Relaxed structures: In0.3125Ga0.6875As/Al0.5625Ga0.4375As0.5Sb0.5 on In0.375Al0.625As(001)

Each layer is strained to the substrate's lattice, and an alloy is one quasirandom cell.

Bulk Al0.5625Ga0.4375As0.5Sb0.5, strained in its (001) plane (9 Al, 8 As, 7 Ga and 8 Sb atoms), relaxed in r2SCAN+rVV10:
32
Lattice="8.235 0 0 0 8.235 0 0 0 11.9284" pbc="T T T"
Ga 4.028 4.116 0.649
Al 0.118 4.239 0.738
Ga 4.114 8.229 0.739
Al -0.001 8.131 0.844
Sb 6.149 4.14 2.19
As 2.1 4.161 2.175
As 2.092 8.201 2.176
As 6.138 8.193 2.178
Al 2.072 2.063 3.488
Ga 6.168 1.942 3.619
Al 2.168 6.184 3.613
Al 6.045 6.29 3.727
Sb 0.039 2.01 5.149
Sb 4.083 2.031 5.17
Sb 0.024 6.215 5.158
As 4.069 6.221 5.17
Ga 4.117 4.225 6.605
Al 8.231 4.11 6.703
Al 4.004 8.124 6.72
Al 0.125 8.23 6.834
Sb 2.098 4.141 8.253
Sb 6.134 4.152 8.264
As 2.105 8.189 8.272
Sb 6.144 8.206 8.264
Ga 2.163 1.953 9.697
Ga 6.056 2.059 9.806
Al 2.071 6.278 9.813
Ga 6.173 6.184 9.903
Sb 0.027 2.035 11.227
As 4.074 2.026 11.237
As 0.035 6.22 11.236
As 4.093 6.204 11.24

A superlattice of the two layers (14 Al, 36 As, 25 Ga, 9 In and 12 Sb atoms), relaxed in r2SCAN:
96
Lattice="8.235 0 0 0 8.235 0 0 0 35.1647" pbc="T T T"
Ga 4.087 4.206 0.708
In 4.059 8.151 0.735
In 0.019 4.141 0.771
In 0.056 8.208 0.805
As 6.061 4.228 2.173
As 2.159 4.133 2.285
As 6.157 8.133 2.261
As 2.079 8.23 2.423
Ga 2.096 2.09 3.726
In 6.141 2.082 3.673
Ga 2.074 6.152 3.732
Ga 6.156 6.161 3.673
As 0.079 2.072 5.144
As 4.141 6.17 5.091
As 8.207 6.153 5.063
As 4.038 2.063 5.205
Ga 8.228 4.139 6.488
Ga 4.122 4.151 6.503
Ga 4.12 8.198 6.5
Ga 8.229 8.203 6.485
As 2.056 4.216 7.821
As 2.067 8.136 7.843
As 6.161 0.003 7.902
As 6.176 4.114 7.88
In 2.077 2.073 9.301
Ga 6.157 2.078 9.292
Ga 2.071 6.161 9.275
Ga 6.16 6.158 9.274
As 0.007 6.171 10.593
As 8.132 2.059 10.715
As 4.106 6.088 10.683
As 4.218 2.161 10.802
In 0.004 4.158 12.236
Ga 4.122 4.163 12.236
In 4.132 8.205 12.223
In 8.227 8.19 12.225
As 2.153 4.119 13.745
As 6.086 4.238 13.704
As 2.063 0.005 13.798
As 6.179 8.128 13.803
Ga 2.082 6.18 15.142
Ga 2.074 2.058 15.156
In 6.179 2.092 15.191
Ga 6.157 6.158 15.212
As 0.027 6.17 16.541
As 4.013 2.05 16.64
As 4.094 6.182 16.576
As 0.122 2.063 16.651
Ga 4.028 4.128 17.947
Al 0.118 4.154 17.948
Al 0.029 8.199 17.979
Ga 4.09 8.222 17.988
As 6.169 8.211 19.348
Sb 6.173 4.127 19.426
As 2.075 4.162 19.416
As 2.065 8.198 19.395
Al 2.07 2.059 20.704
Ga 6.171 1.927 20.835
Al 2.139 6.187 20.831
Al 6.072 6.308 20.908
As 4.079 6.227 22.34
Sb 0.041 2.004 22.358
Sb 4.084 2.029 22.373
Sb 0.016 6.22 22.379
Ga 4.122 4.236 23.791
Al 8.227 4.106 23.899
Al 4.01 8.118 23.905
Al 0.13 8.232 24.038
Sb 2.098 4.141 25.437
Sb 6.147 8.204 25.447
Sb 6.135 4.152 25.456
As 2.113 8.183 25.454
Ga 2.164 1.946 26.872
Ga 6.058 2.053 26.986
Al 2.068 6.279 26.992
Ga 6.176 6.188 27.085
Sb 0.029 2.025 28.406
As 4.074 2.019 28.399
As 0.038 6.235 28.419
As 4.091 6.209 28.404
Ga 4.025 4.114 29.716
Al 0.126 4.24 29.819
Ga 4.115 8.23 29.833
Al 8.232 8.134 29.977
Sb 6.144 4.144 31.234
As 2.11 4.154 31.243
As 2.115 8.202 31.285
As 6.112 8.19 31.301
Al 2.087 2.075 32.579
Ga 6.143 1.979 32.693
Al 2.2 6.163 32.691
Al 6.004 6.248 32.815
Sb 0.025 6.191 34.13
Sb 0.026 2.039 34.173
Sb 4.085 2.131 34.274
As 4.057 6.101 34.291
